Relaxed structures from a DFT study of the Ge vacancy at the 30° Shockley partial in Ge (Fd-3m)

They can include metastable forms and reference structures, such as a clean host or a free molecule. Learned potentials proposed many of the starting structures, and made any amorphous part.

The defect in the dipole's cell (Ge575, charge -1, net moment 1 μB), relaxed in r2SCAN:
575
Lattice="21.4749 -19.7064 0.976 20.3655 19.7064 -0.8394 0 0 16.0607" pbc="T T T"
Ge 12.513 9.429 -0.349
Ge 28.779 10.249 -0.268
Ge 17.227 6.149 -0.168
Ge 26.507 6.956 -0.176
Ge 19.526 9.42 -0.156
Ge 26.479 9.407 -0.192
Ge 14.85 10.251 -0.227
Ge 14.867 12.725 -0.213
Ge 17.284 3.69 -0.096
Ge 24.263 3.682 -0.07
Ge 24.199 6.136 -0.131
Ge 19.551 6.961 -0.137
Ge 21.847 10.235 -0.147
Ge 21.85 12.694 -0.121
Ge 17.21 13.529 -0.139
Ge 24.167 13.513 -0.144
Ge 17.257 15.993 -0.072
Ge 24.201 15.97 -0.08
Ge 21.958 2.86 -0.049
Ge 19.601 16.805 -0.036
Ge 19.762 -0.415 0.087
Ge 15.203 0.406 0.073
Ge 22.065 0.404 0.068
Ge 12.937 -0.429 0.155
Ge 12.973 -2.9 0.288
Ge 26.919 -2.867 0.264
Ge 31.758 -3.547 0.398
Ge 10.751 -6.302 0.465
Ge 31.677 -6.057 0.498
Ge 10.743 -3.895 0.461
Ge 8.414 -7.025 0.589
Ge 6.138 -2.895 0.702
Ge 34.087 -2.471 0.667
Ge 6.193 -0.409 0.875
Ge 3.933 0.427 0.974
Ge 41.23 -0.428 1.117
Ge 38.925 0.406 1.135
Ge 4.225 2.885 1.201
Ge 6.597 3.688 1.279
Ge 6.647 6.156 1.364
Ge 34.592 3.792 1.508
Ge 34.596 6.222 1.553
Ge 8.997 6.946 1.574
Ge 11.348 10.289 1.626
Ge 13.713 6.14 1.74
Ge 29.975 6.998 1.692
Ge 29.952 9.44 1.706
Ge 9.596 -0.651 1.795
Ge 11.436 2.812 1.75
Ge 32.327 2.944 1.785
Ge 13.757 3.673 1.828
Ge 27.683 6.144 1.818
Ge 16.042 6.966 1.821
Ge 16.027 9.432 1.792
Ge 18.358 10.243 1.845
Ge 25.32 10.225 1.823
Ge 25.315 12.676 1.843
Ge 18.467 2.864 1.936
Ge 25.444 2.862 1.936
Ge 20.782 3.681 1.944
Ge 27.741 3.688 1.879
Ge 20.72 6.137 1.881
Ge 23.035 6.954 1.875
Ge 23.007 9.409 1.857
Ge 18.368 12.706 1.869
Ge 20.696 13.521 1.894
Ge 25.591 0.406 2.024
Ge 20.741 15.981 1.962
Ge 23.066 16.804 1.95
Ge 16.296 -0.418 2.133
Ge 23.283 -0.417 2.062
Ge 30.378 -0.383 2.062
Ge 11.748 0.384 2.134
Ge 18.598 0.409 2.09
Ge 18.745 -16.831 2.19
Ge 21.069 -15.99 2.174
Ge 21.083 -3.687 2.207
Ge 16.428 -2.875 2.224
Ge 23.398 -2.872 2.209
Ge 21.132 -13.531 2.25
Ge 16.532 -12.678 2.31
Ge 23.46 -12.709 2.263
Ge 16.533 -10.231 2.337
Ge 23.485 -10.245 2.294
Ge 18.843 -9.415 2.294
Ge 25.816 -9.428 2.338
Ge 18.822 -6.961 2.279
Ge 25.817 -6.961 2.316
Ge 14.178 -6.165 2.349
Ge 21.135 -6.144 2.266
Ge 14.134 -3.71 2.292
Ge 28.136 -3.667 2.304
Ge 28.151 -6.137 2.39
Ge 9.582 -3.009 2.435
Ge 30.48 -2.832 2.356
Ge 30.496 -10.271 2.5
Ge 11.902 -9.462 2.466
Ge 11.887 -7.023 2.485
Ge 32.84 -6.924 2.541
Ge 7.257 -6.218 2.614
Ge 35.159 -6.058 2.716
Ge 7.277 -3.779 2.654
Ge 35.179 -3.543 2.714
Ge 32.598 0.642 2.653
Ge 7.57 0.376 2.798
Ge 37.554 -2.86 2.906
Ge 2.808 -0.429 2.972
Ge 0.518 0.416 3.023
Ge 37.61 -0.38 3.061
Ge 35.254 0.512 3.27
Ge 7.798 2.825 3.268
Ge 35.659 2.939 3.516
Ge 10.177 6.085 3.617
Ge 33.439 7.014 3.585
Ge 10.172 3.587 3.682
Ge 31.133 3.867 3.732
Ge 31.11 6.278 3.714
Ge 12.512 6.948 3.717
Ge 12.514 9.436 3.662
Ge 28.796 10.234 3.741
Ge 17.222 6.143 3.845
Ge 26.518 6.962 3.831
Ge 26.486 9.414 3.819
Ge 14.843 10.28 3.77
Ge 14.848 12.769 3.768
Ge 14.954 2.856 3.881
Ge 28.904 2.88 3.887
Ge 17.278 3.681 3.92
Ge 24.271 3.679 3.937
Ge 24.211 6.136 3.879
Ge 19.546 6.958 3.877
Ge 19.526 9.418 3.854
Ge 21.848 10.235 3.865
Ge 21.858 12.696 3.887
Ge 17.197 13.546 3.866
Ge 24.178 13.513 3.866
Ge 17.243 16.014 3.937
Ge 24.221 15.973 3.927
Ge 29.018 0.411 3.985
Ge 21.966 2.861 3.96
Ge 19.583 16.818 3.978
Ge 19.811 -0.412 4.087
Ge 26.722 -0.414 4.061
Ge 15.08 0.403 4.12
Ge 22.113 0.406 4.064
Ge 22.206 -16.82 4.169
Ge 17.621 -15.984 4.23
Ge 24.549 -15.989 4.192
Ge 17.603 -3.693 4.232
Ge 24.586 -3.69 4.237
Ge 19.908 -2.868 4.202
Ge 12.771 -0.454 4.231
Ge 17.662 -13.524 4.299
Ge 24.615 -13.527 4.272
Ge 19.979 -12.702 4.268
Ge 26.957 -12.715 4.337
Ge 19.996 -10.242 4.298
Ge 22.317 -9.424 4.298
Ge 15.351 -6.97 4.345
Ge 22.304 -6.964 4.282
Ge 24.628 -6.15 4.307
Ge 17.657 -6.147 4.288
Ge 12.975 -2.902 4.309
Ge 26.911 -2.865 4.271
Ge 13.073 -10.262 4.444
Ge 26.989 -10.244 4.361
Ge 15.372 -9.42 4.356
Ge 29.344 -6.944 4.43
Ge 29.328 -9.428 4.48
Ge 10.704 -6.174 4.489
Ge 31.681 -6.085 4.525
Ge 10.687 -3.71 4.492
Ge 31.703 -3.591 4.457
Ge 8.411 -7.024 4.603
Ge 6.182 -2.927 4.705
Ge 34.088 -2.823 4.828
Ge 6.388 -0.459 4.818
Ge 4.083 0.407 4.931
Ge 41.126 -0.411 5.116
Ge 38.797 0.429 5.158
Ge 32.294 0.676 5.181
Ge 4.247 2.875 5.201
Ge 6.611 3.678 5.273
Ge 34.426 -0.41 5.38
Ge 6.655 6.149 5.368
Ge 34.576 3.823 5.542
Ge 34.587 6.248 5.589
Ge 9.002 6.94 5.584
Ge 11.347 10.275 5.645
Ge 32.285 3.044 5.702
Ge 29.949 9.453 5.748
Ge 11.405 2.793 5.779
Ge 13.741 3.656 5.848
Ge 13.703 6.129 5.757
Ge 27.674 6.153 5.838
Ge 16.034 6.964 5.828
Ge 29.964 7.016 5.756
Ge 16.022 9.436 5.79
Ge 25.32 10.221 5.836
Ge 18.473 2.864 5.946
Ge 27.725 3.697 5.885
Ge 20.724 6.137 5.89
Ge 23.038 6.952 5.883
Ge 23.007 9.407 5.868
Ge 18.356 10.243 5.851
Ge 18.369 12.708 5.868
Ge 25.311 12.671 5.863
Ge 20.699 13.523 5.897
Ge 30.233 -0.365 6.005
Ge 25.432 2.864 5.956
Ge 20.786 3.68 5.954
Ge 20.749 15.984 5.963
Ge 23.076 16.808 5.951
Ge 16.333 -0.419 6.098
Ge 23.263 -0.416 6.099
Ge 18.625 0.41 6.071
Ge 25.564 0.409 6.069
Ge 18.728 -16.819 6.223
Ge 21.062 -15.992 6.193
Ge 21.081 -3.687 6.223
Ge 16.433 -2.875 6.231
Ge 23.395 -2.871 6.224
Ge 21.125 -13.53 6.267
Ge 16.534 -12.676 6.327
Ge 23.453 -12.706 6.28
Ge 23.481 -10.243 6.31
Ge 18.843 -9.413 6.312
Ge 18.82 -6.959 6.299
Ge 25.812 -6.961 6.332
Ge 21.133 -6.143 6.283
Ge 14.14 -3.712 6.314
Ge 28.116 -3.664 6.324
Ge 11.577 0.357 6.256
Ge 16.532 -10.228 6.355
Ge 25.813 -9.427 6.356
Ge 11.89 -7.025 6.449
Ge 14.183 -6.166 6.358
Ge 28.143 -6.135 6.407
Ge 30.448 -2.807 6.39
Ge 30.496 -10.279 6.516
Ge 11.902 -9.462 6.457
Ge 32.841 -6.945 6.575
Ge 7.251 -6.225 6.635
Ge 9.552 -3.002 6.584
Ge 7.256 -3.788 6.701
Ge 35.184 -6.147 6.778
Ge 35.22 -3.677 6.859
Ge 2.854 -0.421 6.908
Ge 7.388 0.411 6.918
Ge 37.581 -2.88 6.952
Ge 0.552 0.418 6.97
Ge 37.745 -0.413 7.228
Ge 9.527 -0.647 7.254
Ge 7.761 2.845 7.3
Ge 35.464 0.455 7.432
Ge 35.656 2.922 7.515
Ge 10.167 6.084 7.637
Ge 33.429 7.031 7.619
Ge 10.152 3.59 7.703
Ge 31.132 6.194 7.74
Ge 12.507 6.939 7.734
Ge 12.516 9.422 7.68
Ge 31.146 3.743 7.763
Ge 26.478 9.41 7.837
Ge 14.856 10.236 7.794
Ge 28.778 10.252 7.762
Ge 14.881 12.705 7.808
Ge 14.97 2.855 7.892
Ge 28.871 2.897 7.904
Ge 17.286 3.689 7.93
Ge 17.228 6.149 7.853
Ge 24.199 6.137 7.897
Ge 19.553 6.96 7.888
Ge 26.505 6.959 7.85
Ge 19.528 9.419 7.864
Ge 21.849 10.235 7.877
Ge 21.851 12.695 7.9
Ge 17.221 13.516 7.885
Ge 24.168 13.513 7.881
Ge 24.203 15.971 7.943
Ge 29.052 0.447 8.005
Ge 21.955 2.86 7.978
Ge 24.259 3.682 7.956
Ge 17.278 15.978 7.961
Ge 19.618 16.805 7.994
Ge 19.766 -0.414 8.112
Ge 26.758 -0.411 8.083
Ge 15.205 0.406 8.103
Ge 22.07 0.405 8.087
Ge 22.22 -16.821 8.177
Ge 24.562 -15.994 8.194
Ge 17.595 -3.689 8.249
Ge 19.9 -2.869 8.218
Ge 12.937 -0.429 8.186
Ge 17.611 -15.977 8.261
Ge 17.661 -13.52 8.323
Ge 24.62 -13.532 8.279
Ge 19.98 -12.704 8.287
Ge 26.962 -12.725 8.346
Ge 19.997 -10.244 8.314
Ge 22.316 -9.425 8.315
Ge 22.303 -6.965 8.298
Ge 17.646 -6.145 8.306
Ge 24.626 -6.15 8.323
Ge 24.577 -3.689 8.254
Ge 12.974 -2.901 8.319
Ge 26.899 -2.866 8.293
Ge 26.988 -10.253 8.374
Ge 15.366 -9.424 8.376
Ge 15.34 -6.974 8.365
Ge 29.333 -6.949 8.447
Ge 13.052 -10.233 8.47
Ge 29.325 -9.435 8.494
Ge 10.752 -6.304 8.499
Ge 31.668 -6.092 8.544
Ge 10.744 -3.896 8.494
Ge 31.671 -3.594 8.484
Ge 8.413 -7.023 8.619
Ge 6.14 -2.897 8.727
Ge 34.043 -2.832 8.876
Ge 6.184 -0.41 8.892
Ge 3.921 0.427 8.986
Ge 41.292 -0.429 9.132
Ge 39.017 0.417 9.186
Ge 4.222 2.883 9.229
Ge 6.594 3.684 9.307
Ge 34.265 -0.394 9.415
Ge 6.644 6.152 9.394
Ge 34.569 3.765 9.572
Ge 34.587 6.204 9.598
Ge 8.995 6.937 9.603
Ge 29.958 7.025 9.742
Ge 29.945 9.46 9.749
Ge 11.348 10.267 9.658
Ge 9.589 -0.651 9.822
Ge 11.435 2.81 9.779
Ge 32.264 3.001 9.791
Ge 13.715 6.135 9.769
Ge 16.045 6.956 9.847
Ge 16.034 9.418 9.816
Ge 13.757 3.67 9.858
Ge 27.716 3.703 9.916
Ge 20.72 6.139 9.91
Ge 27.671 6.157 9.854
Ge 23.036 6.954 9.905
Ge 23.006 9.409 9.886
Ge 18.364 10.232 9.87
Ge 25.319 10.225 9.854
Ge 18.379 12.692 9.895
Ge 25.313 12.677 9.873
Ge 20.704 13.515 9.921
Ge 18.468 2.866 9.966
Ge 25.425 2.866 9.971
Ge 20.783 3.681 9.975
Ge 20.757 15.974 9.992
Ge 23.078 16.804 9.978
Ge 23.258 -0.418 10.099
Ge 30.101 -0.396 10.079
Ge 18.605 0.411 10.121
Ge 25.553 0.41 10.068
Ge 18.762 -16.818 10.233
Ge 21.083 -15.987 10.206
Ge 21.075 -3.69 10.237
Ge 23.387 -2.873 10.24
Ge 16.301 -0.417 10.164
Ge 11.743 0.383 10.163
Ge 21.136 -13.529 10.281
Ge 23.462 -12.71 10.293
Ge 23.482 -10.248 10.324
Ge 18.839 -9.42 10.326
Ge 18.817 -6.965 10.311
Ge 25.803 -6.97 10.348
Ge 21.13 -6.147 10.297
Ge 14.135 -3.708 10.324
Ge 28.091 -3.682 10.343
Ge 16.43 -2.874 10.256
Ge 16.527 -12.688 10.351
Ge 16.528 -10.238 10.372
Ge 25.811 -9.434 10.37
Ge 14.178 -6.163 10.383
Ge 28.131 -6.149 10.427
Ge 30.412 -2.828 10.423
Ge 32.251 0.639 10.415
Ge 30.493 -10.282 10.532
Ge 11.901 -9.46 10.512
Ge 11.887 -7.02 10.524
Ge 9.58 -3.007 10.464
Ge 32.845 -6.953 10.587
Ge 7.256 -6.218 10.646
Ge 7.274 -3.778 10.684
Ge 35.197 -6.171 10.781
Ge 7.557 0.374 10.824
Ge 35.239 -3.707 10.858
Ge 37.609 -2.906 10.954
Ge 2.829 -0.43 11
Ge 0.547 0.412 11.061
Ge 37.894 -0.447 11.178
Ge 35.639 0.375 11.334
Ge 7.794 2.821 11.298
Ge 35.698 2.861 11.522
Ge 10.175 6.078 11.648
Ge 33.443 6.987 11.638
Ge 10.169 3.581 11.711
Ge 12.511 6.936 11.747
Ge 12.516 9.42 11.696
Ge 31.113 3.873 11.769
Ge 31.101 6.281 11.752
Ge 14.856 10.233 11.809
Ge 28.792 10.239 11.785
Ge 14.878 12.7 11.826
Ge 14.955 2.856 11.912
Ge 28.881 2.886 11.918
Ge 17.222 6.143 11.878
Ge 24.207 6.138 11.916
Ge 19.547 6.957 11.909
Ge 26.514 6.965 11.872
Ge 19.527 9.417 11.887
Ge 26.482 9.417 11.855
Ge 21.848 10.234 11.897
Ge 21.859 12.693 11.921
Ge 17.218 13.507 11.901
Ge 24.178 13.513 11.899
Ge 21.963 2.862 11.997
Ge 17.279 3.681 11.952
Ge 24.267 3.682 11.978
Ge 17.276 15.964 11.982
Ge 24.222 15.973 11.961
Ge 19.608 16.801 12.012
Ge 19.811 -0.411 12.126
Ge 26.658 -0.417 12.121
Ge 15.081 0.403 12.15
Ge 22.113 0.407 12.111
Ge 28.923 0.417 12.058
Ge 22.212 -16.822 12.205
Ge 24.552 -15.991 12.225
Ge 19.906 -2.869 12.236
Ge 17.63 -15.994 12.272
Ge 17.669 -13.535 12.335
Ge 24.616 -13.53 12.304
Ge 19.983 -12.707 12.3
Ge 19.994 -10.248 12.33
Ge 22.314 -9.429 12.329
Ge 22.297 -6.97 12.313
Ge 17.656 -6.15 12.321
Ge 24.618 -6.156 12.339
Ge 17.602 -3.695 12.264
Ge 24.567 -3.697 12.271
Ge 12.974 -2.9 12.34
Ge 26.881 -2.867 12.311
Ge 12.77 -0.453 12.261
Ge 26.956 -12.719 12.368
Ge 26.986 -10.249 12.391
Ge 15.37 -9.426 12.391
Ge 15.35 -6.974 12.378
Ge 13.076 -10.281 12.486
Ge 29.325 -9.436 12.51
Ge 29.338 -6.954 12.459
Ge 10.7 -6.168 12.522
Ge 10.684 -3.705 12.524
Ge 31.696 -3.606 12.488
Ge 8.407 -7.019 12.64
Ge 31.674 -6.098 12.553
Ge 6.182 -2.927 12.738
Ge 34.089 -2.873 12.86
Ge 6.387 -0.459 12.855
Ge 4.082 0.405 12.973
Ge 32.356 0.6 12.976
Ge 41.218 -0.433 13.187
Ge 4.247 2.874 13.236
Ge 34.497 -0.465 13.334
Ge 38.932 0.398 13.253
Ge 6.61 3.676 13.305
Ge 6.654 6.147 13.4
Ge 34.615 3.703 13.59
Ge 34.605 6.16 13.62
Ge 9 6.937 13.614
Ge 32.308 2.953 13.666
Ge 11.346 10.269 13.672
Ge 11.404 2.793 13.811
Ge 13.702 6.127 13.791
Ge 29.971 7.001 13.803
Ge 16.025 9.424 13.839
Ge 29.951 9.442 13.786
Ge 13.739 3.654 13.879
Ge 27.731 3.693 13.93
Ge 20.721 6.138 13.925
Ge 27.676 6.149 13.876
Ge 16.035 6.956 13.868
Ge 23.035 6.954 13.919
Ge 23.004 9.408 13.903
Ge 18.358 10.235 13.891
Ge 25.316 10.223 13.872
Ge 18.373 12.698 13.916
Ge 25.309 12.673 13.897
Ge 20.702 13.516 13.936
Ge 30.296 -0.376 13.97
Ge 18.471 2.865 13.981
Ge 25.437 2.862 13.997
Ge 20.784 3.682 13.99
Ge 20.754 15.976 14.005
Ge 23.079 16.806 13.989
Ge 16.331 -0.419 14.13
Ge 18.623 0.411 14.106
Ge 25.569 0.407 14.144
Ge 21.064 -15.993 14.23
Ge 23.265 -0.417 14.155
Ge 18.739 -16.835 14.266
Ge 21.129 -13.534 14.3
Ge 23.455 -12.707 14.312
Ge 23.481 -10.245 14.34
Ge 18.839 -9.423 14.344
Ge 18.817 -6.967 14.331
Ge 21.13 -6.148 14.316
Ge 14.139 -3.712 14.344
Ge 21.078 -3.69 14.257
Ge 28.112 -3.667 14.344
Ge 16.432 -2.876 14.262
Ge 23.392 -2.873 14.262
Ge 11.576 0.358 14.287
Ge 16.531 -12.698 14.36
Ge 16.528 -10.244 14.386
Ge 25.812 -9.429 14.387
Ge 25.811 -6.963 14.36
Ge 14.182 -6.166 14.388
Ge 28.142 -6.138 14.434
Ge 30.442 -2.814 14.416
Ge 30.495 -10.283 14.546
Ge 11.901 -9.463 14.486
Ge 11.889 -7.025 14.478
Ge 32.84 -6.953 14.604
Ge 9.549 -2.998 14.616
Ge 7.248 -6.222 14.67
Ge 7.254 -3.785 14.736
Ge 35.189 -6.175 14.795
Ge 35.211 -3.718 14.904
Ge 37.582 -2.909 14.952
Ge 2.87 -0.424 14.968
Ge 0.574 0.409 15.044
Ge 7.387 0.412 14.955
Ge 37.684 -0.436 15.209
Ge 9.527 -0.645 15.288
Ge 7.761 2.846 15.333
Ge 35.31 0.122 15.625
Ge 35.633 2.716 15.582
Ge 33.441 7.01 15.627
Ge 10.153 3.592 15.735
Ge 10.167 6.087 15.669
Ge 31.205 3.654 15.779
Ge 31.162 6.13 15.761
Ge 12.506 6.944 15.766
Ge 14.969 2.855 15.924
Ge 28.908 2.873 15.932
Ge 29.2 0.432 16.05
Ge 26.854 -0.41 16.126
Ge 22.221 -16.824 16.213
Ge 24.562 -15.994 16.229
Ge 17.558 -16.027 16.29
Ge 24.622 -13.531 16.312
Ge 19.968 -12.719 16.316
Ge 19.993 -10.255 16.345
Ge 22.314 -9.429 16.345
Ge 22.307 -6.966 16.328
Ge 17.645 -6.148 16.336
Ge 17.594 -3.691 16.28
Ge 24.59 -3.685 16.286
Ge 19.899 -2.87 16.251
Ge 17.648 -13.556 16.352
Ge 26.963 -12.724 16.378
Ge 26.991 -10.25 16.403
Ge 15.365 -9.428 16.402
Ge 15.339 -6.977 16.393
Ge 24.632 -6.148 16.353
Ge 13.055 -10.249 16.487
Ge 29.328 -9.427 16.523
Ge 29.346 -6.939 16.468
